Relaxed structures from a DFT study of Si at the coincidence interface of Ir(111) with two sheets of graphene

They can include metastable forms and reference structures, such as a clean host or a free molecule. Learned potentials proposed many of the starting structures, and made any amorphous part.

A periodic cell (Ir107Si), relaxed in r2SCAN+rVV10:
108
Lattice="11.4992 0 0 0 11.4992 0 0 0 11.4992" pbc="T T T"
Ir 3.838 0 0.001
Si 7.666 0 0
Ir 11.493 -0.001 -0.001
Ir 1.916 1.916 0.001
Ir 5.765 1.901 0
Ir 9.567 1.9 0
Ir 0.004 3.838 0
Ir 3.828 3.838 -0.001
Ir 7.666 3.826 0.001
Ir 1.916 5.75 0
Ir 5.75 5.749 0
Ir 9.581 5.749 0.001
Ir 0.004 7.66 0.001
Ir 3.828 7.661 0
Ir 7.666 7.673 0
Ir 1.916 9.582 0
Ir 5.764 9.599 0.001
Ir 9.566 9.598 0.001
Ir 1.916 0 1.915
Ir 5.763 0 1.903
Ir 9.568 -0.001 1.903
Ir 3.836 1.917 1.917
Ir 7.665 1.901 1.901
Ir 11.496 1.917 1.918
Ir 1.916 3.832 1.92
Ir 5.748 3.83 1.917
Ir 9.582 3.829 1.917
Ir 3.833 5.75 1.92
Ir 7.666 5.75 1.915
Ir 11.498 5.75 1.92
Ir 1.916 7.667 1.919
Ir 5.749 7.669 1.917
Ir 9.583 7.668 1.917
Ir 3.835 9.581 1.918
Ir 7.666 9.598 1.901
Ir 11.496 9.582 1.917
Ir 0.004 0 3.838
Ir 3.828 0 3.838
Ir 7.665 -0.001 3.828
Ir 1.916 1.919 3.833
Ir 5.748 1.918 3.831
Ir 9.582 1.916 3.83
Ir 3.834 3.833 3.832
Ir 7.666 3.838 3.839
Ir 11.497 3.831 3.832
Ir 1.915 5.749 3.834
Ir 5.746 5.749 3.833
Ir 9.585 5.749 3.833
Ir 3.834 7.667 3.832
Ir 7.666 7.661 3.838
Ir 11.498 7.668 3.832
Ir 1.916 9.58 3.833
Ir 5.749 9.582 3.83
Ir 9.582 9.582 3.83
Ir 1.916 0 5.75
Ir 5.75 0 5.75
Ir 3.833 1.919 5.75
Ir 7.667 1.916 5.75
Ir 1.916 3.834 5.75
Ir 5.746 3.833 5.75
Ir 9.585 3.833 5.75
Ir 0.001 5.749 5.749
Ir 7.666 5.75 5.75
Ir 1.916 7.665 5.75
Ir 5.746 7.666 5.75
Ir 9.585 7.666 5.75
Ir -0.001 9.58 5.75
Ir 3.833 9.58 5.749
Ir 7.665 9.583 5.75
Ir 9.581 0 5.75
Ir -0.001 1.919 5.75
Ir 3.832 5.75 5.75
Ir 0.004 0 7.661
Ir 3.828 -0.001 7.661
Ir 7.666 0 7.672
Ir 1.916 1.919 7.667
Ir 5.749 1.917 7.669
Ir 9.582 1.917 7.669
Ir 3.834 3.831 7.668
Ir 7.665 3.838 7.661
Ir 11.497 3.832 7.668
Ir 1.917 5.75 7.665
Ir 5.746 5.75 7.666
Ir 9.585 5.749 7.667
Ir 3.834 7.668 7.667
Ir 7.666 7.661 7.661
Ir 11.497 7.666 7.667
Ir 1.916 9.58 7.667
Ir 5.749 9.582 7.669
Ir 9.583 9.581 7.669
Ir 1.916 0 9.584
Ir 5.763 0 9.597
Ir 9.568 -0.001 9.596
Ir 3.836 1.916 9.583
Ir 7.665 1.901 9.599
Ir 11.496 1.917 9.582
Ir 1.916 3.832 9.58
Ir 5.748 3.831 9.582
Ir 9.582 3.83 9.582
Ir 3.833 5.749 9.58
Ir 7.665 5.749 9.584
Ir 11.498 5.749 9.58
Ir 1.916 7.667 9.58
Ir 5.749 7.67 9.582
Ir 9.583 7.669 9.582
Ir 3.835 9.582 9.582
Ir 7.666 9.598 9.598
Ir 11.495 9.582 9.583

A periodic cell (Ir108Si), relaxed in r2SCAN+rVV10:
109
Lattice="11.4992 0 0 0 11.4992 0 0 0 11.4992" pbc="T T T"
Ir 7.664 7.668 0.001
Si 1.914 1.918 1.916
Ir 4.117 1.917 1.916
Ir 7.664 1.918 1.916
Ir 11.21 1.918 1.916
Ir 5.779 3.876 1.916
Ir 9.55 3.877 1.916
Ir 1.915 4.121 1.917
Ir 3.873 5.782 1.916
Ir 7.665 5.756 1.916
Ir 11.455 5.782 1.916
Ir 1.915 7.667 1.916
Ir 5.753 7.667 1.915
Ir 9.576 7.667 1.917
Ir 3.873 9.553 1.916
Ir 7.663 9.578 1.917
Ir 11.455 9.553 1.916
Ir 1.914 11.214 1.915
Ir 5.778 11.458 1.916
Ir 9.549 11.458 1.917
Ir 3.837 3.841 3.838
Ir 7.664 3.842 3.842
Ir 11.491 3.84 3.839
Ir 5.756 5.759 3.836
Ir 9.572 5.759 3.837
Ir 3.839 7.668 3.842
Ir 7.664 7.667 3.831
Ir 11.49 7.667 3.841
Ir 5.756 9.576 3.837
Ir 9.572 9.575 3.837
Ir 3.835 11.494 3.839
Ir 7.664 11.492 3.842
Ir 11.491 11.495 3.839
Ir 5.779 1.917 3.874
Ir 9.55 1.918 3.875
Ir 1.915 5.781 3.875
Ir 1.914 9.553 3.874
Ir 1.915 1.918 4.118
Ir 3.873 1.917 5.78
Ir 7.664 1.917 5.755
Ir 11.456 1.917 5.78
Ir 5.756 3.838 5.758
Ir 9.572 3.839 5.758
Ir 1.915 3.876 5.78
Ir 3.835 5.759 5.758
Ir 7.664 5.753 5.75
Ir 11.492 5.76 5.759
Ir 1.914 7.667 5.755
Ir 5.75 7.667 5.751
Ir 9.578 7.667 5.752
Ir 3.835 9.575 5.758
Ir 7.664 9.582 5.75
Ir 11.493 9.575 5.758
Ir 1.914 11.459 5.78
Ir 5.755 11.497 5.758
Ir 9.572 11.496 5.758
Ir 7.664 0.001 7.665
Ir 1.915 1.918 7.666
Ir 5.753 1.918 7.666
Ir 9.575 1.917 7.666
Ir 3.84 3.842 7.666
Ir 7.664 3.834 7.666
Ir 11.489 3.842 7.666
Ir 1.915 5.756 7.666
Ir 5.749 5.753 7.666
Ir 9.579 5.752 7.666
Ir 3.83 7.666 7.666
Ir 7.664 7.667 7.666
Ir 11.498 7.669 7.666
Ir 1.914 9.579 7.666
Ir 5.749 9.582 7.666
Ir 9.579 9.582 7.665
Ir 3.839 11.493 7.666
Ir 11.488 11.493 7.666
Ir 3.873 1.918 9.552
Ir 7.664 1.918 9.576
Ir 11.455 1.919 9.551
Ir 5.756 3.839 9.574
Ir 9.573 3.838 9.574
Ir 1.915 3.876 9.551
Ir 3.835 5.76 9.574
Ir 7.664 5.753 9.581
Ir 11.493 5.759 9.573
Ir 1.915 7.668 9.577
Ir 5.75 7.667 9.58
Ir 9.579 7.668 9.58
Ir 3.837 9.575 9.573
Ir 7.664 9.582 9.581
Ir 11.493 9.576 9.574
Ir 1.915 11.458 9.552
Ir 5.756 11.496 9.573
Ir 9.572 11.497 9.574
Ir 1.914 1.918 11.213
Ir 5.778 1.917 11.457
Ir 9.549 1.918 11.457
Ir 3.837 3.841 11.493
Ir 7.664 3.842 11.49
Ir 11.493 3.841 11.493
Ir 1.915 5.782 11.457
Ir 5.756 5.76 11.495
Ir 9.572 5.759 11.495
Ir 3.839 7.667 11.491
Ir 11.489 7.667 11.49
Ir 1.914 9.553 11.456
Ir 5.756 9.576 11.494
Ir 9.572 9.576 11.495
Ir 3.838 11.494 11.492
Ir 7.664 11.492 11.489
Ir 11.491 11.494 11.493

A periodic cell (C64Ir77Si), relaxed in r2SCAN+rVV10 with the first 45 atoms held:
142
Lattice="9.4881 2.3477 0 -6.7772 7.0431 0 0 0 21.2201" pbc="T T T"
C 3.05 2.923 15.639
C 5.421 3.511 15.639
C 4.066 3.901 15.63
C 3.727 5.27 15.639
C 1.017 0.967 15.684
C 3.389 1.554 15.655
C 5.76 2.142 15.655
C 0.678 2.336 15.676
C -0.678 2.728 15.681
C 8.132 2.728 15.684
C 1.695 3.314 15.655
C -1.017 4.097 15.677
C 7.792 4.097 15.676
C -2.373 4.488 15.678
C 6.437 4.489 15.655
C 1.356 4.683 15.658
C 0 5.075 15.678
C 2.372 5.661 15.655
C -2.712 5.858 15.677
C 6.098 5.858 15.658
C -4.067 6.249 15.681
C 4.743 6.248 15.655
C -0.339 6.445 15.677
C -1.695 6.837 15.678
C 2.033 7.031 15.676
C 0.677 7.423 15.681
C -4.405 7.619 15.676
C 4.404 7.618 15.676
C 3.049 8.009 15.684
C -2.033 8.207 15.658
C 0.338 8.793 15.676
C 2.71 9.379 15.696
Ir -1.356 2.334 19.129
Ir 1.353 2.339 19.13
Ir 4.063 2.337 19.133
Ir 6.775 2.333 19.13
Ir -2.71 4.682 19.129
Ir 0 4.686 19.129
Ir 2.712 4.686 19.133
Ir 5.422 4.681 19.133
Ir -4.069 7.033 19.129
Ir -1.358 7.031 19.129
Ir 1.357 7.033 19.129
Ir 4.069 7.032 19.13
Ir 2.71 9.379 19.128
Ir -0.001 1.554 0.08
Ir 2.709 1.557 0.085
Ir 5.419 1.554 0.085
Ir -1.356 3.902 0.078
Ir 1.355 3.904 0.077
Ir 4.067 3.901 0.086
Ir 6.777 3.9 0.078
Ir -5.423 6.251 0.08
Ir -2.714 6.251 0.076
Ir -0.001 6.251 0.078
Ir 2.711 6.252 0.08
Ir 5.421 6.251 0.079
Ir 1.355 8.598 0.08
Ir 1.353 0.772 2.28
Ir -2.711 3.121 2.278
Ir 0 3.12 2.278
Ir 2.71 3.126 2.285
Ir 5.427 3.117 2.285
Ir 8.135 3.12 2.28
Ir -4.067 5.466 2.28
Ir -1.355 5.468 2.278
Ir 1.354 5.47 2.279
Ir 4.067 5.47 2.279
Ir -2.716 7.811 2.284
Ir 0.001 7.814 2.28
Ir 2.711 7.816 2.287
Ir -1.357 2.335 4.508
Ir 1.353 2.332 4.509
Ir 4.066 2.337 4.515
Ir 6.765 2.344 4.489
Ir -2.712 4.685 4.508
Ir 0.002 4.684 4.508
Ir 2.711 4.671 4.49
Ir 5.419 4.688 4.508
Ir -4.055 7.038 4.49
Ir -1.35 7.032 4.508
Ir 1.355 7.032 4.51
Ir 4.067 7.031 4.51
Ir 2.712 9.38 4.51
Ir 0.001 1.547 6.715
Ir 2.712 1.552 6.707
Ir 5.423 1.554 6.708
Ir -1.354 3.901 6.711
Ir 1.362 3.903 6.7
Ir 4.066 3.901 6.707
Ir 6.776 3.896 6.698
Ir -5.43 6.241 6.715
Ir -2.714 6.253 6.7
Ir 0.006 6.253 6.715
Ir 2.711 6.26 6.717
Ir 5.417 6.251 6.715
Ir 1.365 8.591 6.717
Si 2.707 7.814 8.793
Ir 1.36 0.777 8.88
Ir -2.711 3.106 8.886
Ir 0.017 3.123 8.885
Ir 2.699 3.123 8.877
Ir 5.436 3.131 8.878
Ir 8.143 3.137 8.876
Ir -4.06 5.448 8.88
Ir -1.365 5.477 8.887
Ir 1.339 5.47 8.881
Ir 4.072 5.456 8.885
Ir -2.71 7.795 8.877
Ir -0.012 7.816 8.883
C 4.769 1.186 12.331
C 2.057 1.968 12.347
C 4.43 2.554 12.324
C 3.074 2.946 12.324
C -2.008 3.141 12.34
C 6.803 3.141 12.349
C -3.364 3.533 12.33
C 5.447 3.532 12.325
C 0.363 3.728 12.34
C -0.992 4.119 12.339
C 2.735 4.316 12.324
C 1.38 4.706 12.331
C -3.703 4.903 12.333
C 5.108 4.902 12.323
C -5.059 5.295 12.346
C 3.752 5.294 12.32
C -1.331 5.489 12.328
C -2.687 5.881 12.335
C 1.042 6.077 12.336
C -0.314 6.468 12.337
C 3.414 6.664 12.341
C -3.025 7.251 12.335
C -0.652 7.837 12.338
C 0.025 0.012 12.375
C 2.396 0.599 12.352
C -0.314 1.381 12.371
C -1.67 1.771 12.358
C 7.142 1.772 12.355
C 0.701 2.358 12.357
C -5.397 6.664 12.363
C 2.059 7.055 12.352
C 1.72 8.424 12.367

A periodic cell (C64Ir77Si), relaxed in r2SCAN+rVV10 with the first 45 atoms held:
142
Lattice="9.4881 2.3477 0 -6.7772 7.0431 0 0 0 21.2201" pbc="T T T"
C 3.05 2.923 15.639
C 5.421 3.511 15.639
C 4.066 3.901 15.63
C 3.727 5.27 15.639
C 1.017 0.967 15.684
C 3.389 1.554 15.655
C 5.76 2.142 15.655
C 0.678 2.336 15.676
C -0.678 2.728 15.681
C 8.132 2.728 15.684
C 1.695 3.314 15.655
C -1.017 4.097 15.677
C 7.792 4.097 15.676
C -2.373 4.488 15.678
C 6.437 4.489 15.655
C 1.356 4.683 15.658
C 0 5.075 15.678
C 2.372 5.661 15.655
C -2.712 5.858 15.677
C 6.098 5.858 15.658
C -4.067 6.249 15.681
C 4.743 6.248 15.655
C -0.339 6.445 15.677
C -1.695 6.837 15.678
C 2.033 7.031 15.676
C 0.677 7.423 15.681
C -4.405 7.619 15.676
C 4.404 7.618 15.676
C 3.049 8.009 15.684
C -2.033 8.207 15.658
C 0.338 8.793 15.676
C 2.71 9.379 15.696
Ir -1.356 2.334 19.129
Ir 1.353 2.339 19.13
Ir 4.063 2.337 19.133
Ir 6.775 2.333 19.13
Ir -2.71 4.682 19.129
Ir 0 4.686 19.129
Ir 2.712 4.686 19.133
Ir 5.422 4.681 19.133
Ir -4.069 7.033 19.129
Ir -1.358 7.031 19.129
Ir 1.357 7.033 19.129
Ir 4.069 7.032 19.13
Ir 2.71 9.379 19.128
Ir -0.001 1.554 0.08
Ir 2.708 1.554 0.079
Ir 5.42 1.554 0.079
Ir -1.357 3.902 0.078
Ir 1.354 3.903 0.08
Ir 4.064 3.903 0.078
Ir 6.777 3.901 0.079
Ir -5.422 6.249 0.085
Ir -2.713 6.248 0.076
Ir 5.418 6.249 0.085
Ir -0.001 6.25 0.078
Ir 2.71 6.253 0.085
Ir 1.356 8.599 0.078
Ir 1.355 0.774 2.28
Ir -2.71 3.117 2.279
Ir -0.001 3.119 2.287
Ir 2.709 3.117 2.279
Ir 5.422 3.119 2.278
Ir 8.13 3.121 2.28
Ir -4.062 5.464 2.285
Ir -1.354 5.467 2.279
Ir 1.352 5.467 2.28
Ir 4.06 5.463 2.285
Ir -2.712 7.815 2.278
Ir -0.001 7.814 2.279
Ir 2.709 7.821 2.286
Ir -1.357 2.336 4.51
Ir 1.355 2.335 4.51
Ir 4.064 2.336 4.507
Ir 6.778 2.335 4.508
Ir -2.724 4.69 4.49
Ir -0.001 4.684 4.51
Ir 2.721 4.689 4.489
Ir 5.426 4.683 4.507
Ir -4.071 7.035 4.509
Ir -1.358 7.029 4.508
Ir 1.352 7.026 4.51
Ir 4.065 7.031 4.516
Ir 2.709 9.365 4.491
Ir -0.001 1.563 6.715
Ir 2.705 1.556 6.715
Ir 5.42 1.552 6.711
Ir -1.347 3.894 6.717
Ir 1.345 3.893 6.717
Ir 4.062 3.904 6.698
Ir 6.781 3.905 6.714
Ir -5.424 6.246 6.707
Ir -2.713 6.241 6.699
Ir -0.001 6.24 6.717
Ir 2.709 6.245 6.709
Ir 5.421 6.246 6.708
Ir 1.359 8.597 6.7
Si 0.002 3.118 8.795
Ir 1.363 0.756 8.88
Ir -2.724 3.117 8.884
Ir 2.72 3.098 8.88
Ir 5.411 3.129 8.886
Ir 8.118 3.124 8.877
Ir 4.064 5.446 8.878
Ir -4.058 5.472 8.876
Ir -1.348 5.479 8.882
Ir 1.356 5.473 8.885
Ir -2.716 7.796 8.886
Ir 0.01 7.82 8.886
Ir 2.692 7.82 8.874
C 4.479 2.548 12.326
C 3.123 2.94 12.328
C -1.959 3.135 12.334
C 6.852 3.135 12.346
C -3.315 3.527 12.325
C 5.496 3.526 12.324
C 0.412 3.722 12.342
C -0.943 4.113 12.335
C 2.784 4.309 12.326
C 1.429 4.7 12.331
C -3.654 4.897 12.334
C 5.157 4.896 12.322
C 3.801 5.288 12.321
C -1.282 5.484 12.324
C -2.638 5.875 12.335
C 1.091 6.071 12.336
C -0.265 6.462 12.336
C 3.463 6.658 12.343
C -2.977 7.245 12.338
C -0.603 7.831 12.337
C -1.96 8.223 12.332
C -0.265 1.374 12.369
C -1.621 1.765 12.352
C 2.106 1.962 12.352
C 0.75 2.352 12.359
C -5.01 5.289 12.352
C -5.348 6.658 12.37
C -6.704 7.048 12.379
C 2.108 7.049 12.352
C -4.333 7.636 12.357
C 1.769 8.418 12.368
C 0.413 8.809 12.354

A periodic cell (C64Ir77Si), relaxed in r2SCAN+rVV10 with the first 45 atoms held:
142
Lattice="9.4881 2.3477 0 -6.7772 7.0431 0 0 0 21.2201" pbc="T T T"
C 3.05 2.923 15.639
C 5.421 3.511 15.639
C 4.066 3.901 15.63
C 3.727 5.27 15.639
C 1.017 0.967 15.684
C 3.389 1.554 15.655
C 5.76 2.142 15.655
C 0.678 2.336 15.676
C -0.678 2.728 15.681
C 8.132 2.728 15.684
C 1.695 3.314 15.655
C -1.017 4.097 15.677
C 7.792 4.097 15.676
C -2.373 4.488 15.678
C 6.437 4.489 15.655
C 1.356 4.683 15.658
C 0 5.075 15.678
C 2.372 5.661 15.655
C -2.712 5.858 15.677
C 6.098 5.858 15.658
C -4.067 6.249 15.681
C 4.743 6.248 15.655
C -0.339 6.445 15.677
C -1.695 6.837 15.678
C 2.033 7.031 15.676
C 0.677 7.423 15.681
C -4.405 7.619 15.676
C 4.404 7.618 15.676
C 3.049 8.009 15.684
C -2.033 8.207 15.658
C 0.338 8.793 15.676
C 2.71 9.379 15.696
Ir -1.356 2.334 19.129
Ir 1.353 2.339 19.13
Ir 4.063 2.337 19.133
Ir 6.775 2.333 19.13
Ir -2.71 4.682 19.129
Ir 0 4.686 19.129
Ir 2.712 4.686 19.133
Ir 5.422 4.681 19.133
Ir -4.069 7.033 19.129
Ir -1.358 7.031 19.129
Ir 1.357 7.033 19.129
Ir 4.069 7.032 19.13
Ir 2.71 9.379 19.128
Ir 0.001 1.553 0.085
Ir 2.708 1.553 0.077
Ir 5.421 1.554 0.079
Ir -1.356 3.902 0.078
Ir 1.354 3.903 0.079
Ir 4.065 3.902 0.08
Ir 6.778 3.902 0.077
Ir -5.426 6.25 0.085
Ir -2.713 6.25 0.078
Ir -0.001 6.251 0.079
Ir 2.709 6.252 0.077
Ir 5.421 6.25 0.079
Ir 1.355 8.6 0.085
Ir 1.36 0.769 2.285
Ir -2.712 3.122 2.279
Ir 0 3.122 2.28
Ir 2.71 3.12 2.278
Ir 5.421 3.119 2.278
Ir 8.132 3.125 2.285
Ir -4.065 5.465 2.279
Ir -1.356 5.467 2.286
Ir 1.354 5.465 2.279
Ir 4.066 5.467 2.278
Ir -2.709 7.815 2.279
Ir -0.003 7.815 2.28
Ir 2.705 7.811 2.285
Ir -1.356 2.323 4.491
Ir 1.352 2.34 4.508
Ir 4.064 2.334 4.507
Ir 6.774 2.331 4.509
Ir -2.712 4.683 4.509
Ir 0 4.683 4.509
Ir 2.71 4.685 4.507
Ir 5.423 4.683 4.507
Ir -4.079 7.038 4.49
Ir -1.356 7.031 4.51
Ir 1.367 7.037 4.49
Ir 4.071 7.031 4.508
Ir 2.71 9.379 4.516
Ir 2.71 1.547 6.698
Ir 5.42 1.546 6.715
Ir 0 1.552 6.707
Ir -1.356 3.912 6.716
Ir 1.351 3.904 6.715
Ir 4.066 3.9 6.71
Ir 6.781 3.903 6.699
Ir -5.422 6.247 6.708
Ir -2.702 6.242 6.717
Ir -0.01 6.241 6.716
Ir 2.707 6.251 6.699
Ir 5.427 6.251 6.714
Ir 1.354 8.595 6.708
Si -1.355 5.465 8.799
Ir 1.369 0.776 8.874
Ir -2.725 3.122 8.88
Ir 0.011 3.106 8.882
Ir 2.71 3.102 8.886
Ir 5.435 3.124 8.886
Ir 8.119 3.128 8.873
Ir 1.36 5.45 8.88
Ir -4.082 5.461 8.883
Ir 4.053 5.475 8.886
Ir -2.702 7.825 8.88
Ir 0.002 7.826 8.882
Ir 2.708 7.795 8.874
C 4.792 1.218 12.33
C 2.08 2 12.346
C 4.453 2.587 12.324
C 3.097 2.978 12.324
C -1.985 3.173 12.339
C 6.826 3.173 12.349
C -3.341 3.565 12.33
C 5.47 3.565 12.325
C 0.386 3.76 12.339
C -0.969 4.152 12.34
C 2.759 4.348 12.324
C 1.403 4.739 12.33
C -3.68 4.936 12.334
C 5.131 4.934 12.324
C -5.036 5.327 12.35
C 3.775 5.326 12.321
C -1.308 5.522 12.333
C -2.663 5.913 12.336
C 1.065 6.109 12.336
C -0.291 6.5 12.337
C 3.437 6.697 12.343
C -3.003 7.283 12.334
C -0.629 7.869 12.337
C 0.048 0.044 12.378
C 2.418 0.631 12.352
C -0.291 1.413 12.372
C -1.647 1.803 12.357
C 7.165 1.804 12.356
C 0.724 2.391 12.356
C -5.375 6.696 12.366
C 2.082 7.088 12.352
C 1.743 8.457 12.369

A periodic cell (C64Ir77Si), relaxed in r2SCAN+rVV10 with the first 45 atoms held:
142
Lattice="9.4881 2.3477 0 -6.7772 7.0431 0 0 0 21.2201" pbc="T T T"
C 3.05 2.923 15.639
C 5.421 3.511 15.639
C 4.066 3.901 15.63
C 3.727 5.27 15.639
C 1.017 0.967 15.684
C 3.389 1.554 15.655
C 5.76 2.142 15.655
C 0.678 2.336 15.676
C -0.678 2.728 15.681
C 8.132 2.728 15.684
C 1.695 3.314 15.655
C -1.017 4.097 15.677
C 7.792 4.097 15.676
C -2.373 4.488 15.678
C 6.437 4.489 15.655
C 1.356 4.683 15.658
C 0 5.075 15.678
C 2.372 5.661 15.655
C -2.712 5.858 15.677
C 6.098 5.858 15.658
C -4.067 6.249 15.681
C 4.743 6.248 15.655
C -0.339 6.445 15.677
C -1.695 6.837 15.678
C 2.033 7.031 15.676
C 0.677 7.423 15.681
C -4.405 7.619 15.676
C 4.404 7.618 15.676
C 3.049 8.009 15.684
C -2.033 8.207 15.658
C 0.338 8.793 15.676
C 2.71 9.379 15.696
Ir -1.356 2.334 19.129
Ir 1.353 2.339 19.13
Ir 4.063 2.337 19.133
Ir 6.775 2.333 19.13
Ir -2.71 4.682 19.129
Ir 0 4.686 19.129
Ir 2.712 4.686 19.133
Ir 5.422 4.681 19.133
Ir -4.069 7.033 19.129
Ir -1.358 7.031 19.129
Ir 1.357 7.033 19.129
Ir 4.069 7.032 19.13
Ir 2.71 9.379 19.128
Ir -0.004 1.553 0.085
Ir 2.708 1.554 0.08
Ir 5.421 1.555 0.079
Ir -1.355 3.901 0.084
Ir 1.353 3.901 0.077
Ir 4.065 3.903 0.08
Ir 6.777 3.904 0.085
Ir -2.712 6.25 0.078
Ir -5.423 6.251 0.079
Ir -0.001 6.251 0.078
Ir 2.71 6.251 0.08
Ir 5.422 6.251 0.077
Ir 1.353 8.599 0.078
Ir 1.356 0.77 2.28
Ir -2.712 3.126 2.284
Ir 0.005 3.117 2.285
Ir 2.712 3.12 2.279
Ir 5.419 3.119 2.279
Ir 8.127 3.116 2.285
Ir -4.068 5.469 2.279
Ir -1.356 5.47 2.279
Ir 1.354 5.468 2.278
Ir 4.065 5.467 2.278
Ir -2.712 7.815 2.286
Ir -0.002 7.813 2.28
Ir 2.711 7.815 2.279
Ir -1.357 2.337 4.516
Ir 1.343 2.343 4.49
Ir 4.066 2.336 4.509
Ir 6.788 2.342 4.49
Ir -2.712 4.67 4.49
Ir -0.004 4.688 4.509
Ir 2.708 4.682 4.507
Ir 5.419 4.679 4.508
Ir -4.068 7.031 4.51
Ir -1.356 7.031 4.509
Ir 1.353 7.032 4.508
Ir 4.067 7.031 4.507
Ir 2.715 9.379 4.508
Ir 2.72 1.548 6.716
Ir 5.411 1.547 6.715
Ir 0.001 1.553 6.708
Ir -1.357 3.901 6.708
Ir 1.354 3.895 6.698
Ir 4.065 3.894 6.714
Ir 6.776 3.9 6.707
Ir 2.71 6.247 6.71
Ir 5.426 6.249 6.699
Ir -5.417 6.252 6.713
Ir -2.713 6.26 6.717
Ir -0.007 6.252 6.716
Ir 1.35 8.6 6.699
Si -2.711 7.81 8.796
Ir 1.347 0.765 8.881
Ir -2.725 3.126 8.877
Ir 0.015 3.127 8.876
Ir 2.721 3.132 8.88
Ir 5.427 3.133 8.883
Ir 8.134 3.103 8.873
Ir -4.088 5.463 8.878
Ir -1.349 5.455 8.885
Ir 1.35 5.453 8.886
Ir 4.076 5.47 8.886
Ir -0.001 7.802 8.88
Ir 2.695 7.824 8.882
C 2.069 1.961 12.347
C 4.442 2.547 12.324
C 3.086 2.939 12.322
C -1.996 3.134 12.338
C 6.816 3.134 12.349
C -3.352 3.526 12.33
C 5.46 3.526 12.324
C 0.376 3.721 12.337
C -0.98 4.112 12.336
C 2.748 4.309 12.323
C 1.393 4.7 12.33
C -3.691 4.896 12.337
C 5.121 4.896 12.324
C 3.765 5.287 12.323
C -1.318 5.482 12.326
C -2.674 5.874 12.336
C 1.055 6.07 12.338
C -0.301 6.461 12.336
C 3.426 6.657 12.348
C -3.013 7.244 12.341
C -0.639 7.83 12.338
C -1.996 8.221 12.334
C -0.302 1.373 12.373
C -1.657 1.764 12.357
C 0.714 2.352 12.356
C -5.046 5.288 12.356
C -5.385 6.657 12.372
C -6.74 7.048 12.382
C 2.071 7.048 12.356
C -4.369 7.635 12.356
C 1.733 8.417 12.372
C 0.377 8.808 12.357

A periodic cell (C64Ir77Si), relaxed in r2SCAN+rVV10 with the first 45 atoms held:
142
Lattice="9.4881 2.3477 0 -6.7772 7.0431 0 0 0 21.2201" pbc="T T T"
C 3.05 2.923 15.639
C 5.421 3.511 15.639
C 4.066 3.901 15.63
C 3.727 5.27 15.639
C 1.017 0.967 15.684
C 3.389 1.554 15.655
C 5.76 2.142 15.655
C 0.678 2.336 15.676
C -0.678 2.728 15.681
C 8.132 2.728 15.684
C 1.695 3.314 15.655
C -1.017 4.097 15.677
C 7.792 4.097 15.676
C -2.373 4.488 15.678
C 6.437 4.489 15.655
C 1.356 4.683 15.658
C 0 5.075 15.678
C 2.372 5.661 15.655
C -2.712 5.858 15.677
C 6.098 5.858 15.658
C -4.067 6.249 15.681
C 4.743 6.248 15.655
C -0.339 6.445 15.677
C -1.695 6.837 15.678
C 2.033 7.031 15.676
C 0.677 7.423 15.681
C -4.405 7.619 15.676
C 4.404 7.618 15.676
C 3.049 8.009 15.684
C -2.033 8.207 15.658
C 0.338 8.793 15.676
C 2.71 9.379 15.696
Ir -1.356 2.334 19.129
Ir 1.353 2.339 19.13
Ir 4.063 2.337 19.133
Ir 6.775 2.333 19.13
Ir -2.71 4.682 19.129
Ir 0 4.686 19.129
Ir 2.712 4.686 19.133
Ir 5.422 4.681 19.133
Ir -4.069 7.033 19.129
Ir -1.358 7.031 19.129
Ir 1.357 7.033 19.129
Ir 4.069 7.032 19.13
Ir 2.71 9.379 19.128
Ir -0.002 1.554 0.079
Ir 2.709 1.555 0.08
Ir 5.42 1.554 0.079
Ir -1.359 3.901 0.084
Ir 1.353 3.903 0.079
Ir 4.065 3.903 0.08
Ir 6.775 3.902 0.077
Ir -2.711 6.249 0.084
Ir -0.002 6.249 0.076
Ir -5.422 6.251 0.077
Ir 2.709 6.252 0.079
Ir 5.421 6.253 0.084
Ir 1.354 8.598 0.08
Ir 1.353 0.774 2.28
Ir -2.717 3.116 2.284
Ir 0 3.118 2.279
Ir 2.709 3.12 2.286
Ir 5.419 3.118 2.279
Ir 8.132 3.12 2.279
Ir -4.068 5.473 2.285
Ir -1.351 5.465 2.284
Ir 1.356 5.468 2.279
Ir 4.063 5.468 2.279
Ir -2.711 7.817 2.279
Ir -0.001 7.816 2.278
Ir 2.709 7.815 2.279
Ir -1.352 2.336 4.508
Ir 1.354 2.336 4.509
Ir 4.065 2.336 4.508
Ir 6.775 2.337 4.507
Ir -2.713 4.684 4.515
Ir -0.014 4.691 4.489
Ir 2.71 4.684 4.509
Ir 5.432 4.69 4.488
Ir -4.068 7.018 4.49
Ir -1.36 7.036 4.508
Ir 1.352 7.03 4.508
Ir 4.062 7.027 4.508
Ir 2.711 9.379 4.508
Ir 0.005 1.558 6.713
Ir 2.709 1.565 6.715
Ir 5.413 1.558 6.714
Ir -1.355 3.901 6.708
Ir 1.364 3.896 6.715
Ir 4.055 3.894 6.715
Ir 6.772 3.905 6.698
Ir -5.418 6.249 6.699
Ir -2.714 6.248 6.707
Ir -0.004 6.243 6.698
Ir 2.709 6.241 6.714
Ir 5.42 6.246 6.708
Ir 1.353 8.596 6.709
Si 2.712 3.118 8.795
Ir 1.339 0.77 8.875
Ir -2.71 3.103 8.876
Ir -0.008 3.117 8.882
Ir 5.427 3.105 8.88
Ir 8.121 3.131 8.881
Ir -4.085 5.469 8.876
Ir -1.346 5.476 8.877
Ir 1.36 5.484 8.879
Ir 4.065 5.473 8.883
Ir -2.706 7.801 8.883
Ir -0.007 7.803 8.884
Ir 2.719 7.819 8.882
C 4.732 1.216 12.332
C 4.393 2.585 12.328
C 3.037 2.977 12.332
C -2.045 3.172 12.336
C -3.401 3.564 12.329
C 5.41 3.563 12.328
C 0.326 3.759 12.335
C -1.03 4.15 12.334
C 2.699 4.346 12.327
C 1.343 4.737 12.328
C -3.74 4.934 12.334
C 5.071 4.933 12.325
C 3.716 5.325 12.324
C -1.368 5.52 12.324
C -2.724 5.912 12.334
C 1.005 6.108 12.336
C -0.35 6.499 12.335
C 3.377 6.695 12.347
C -3.063 7.281 12.337
C -0.689 7.868 12.339
C -0.012 0.042 12.382
C 2.359 0.63 12.356
C -0.352 1.411 12.372
C -1.707 1.802 12.357
C 7.105 1.803 12.359
C 2.02 1.999 12.35
C 0.664 2.389 12.355
C 6.766 3.171 12.351
C -5.096 5.326 12.353
C -5.434 6.695 12.37
C 2.022 7.086 12.356
C 1.683 8.455 12.373
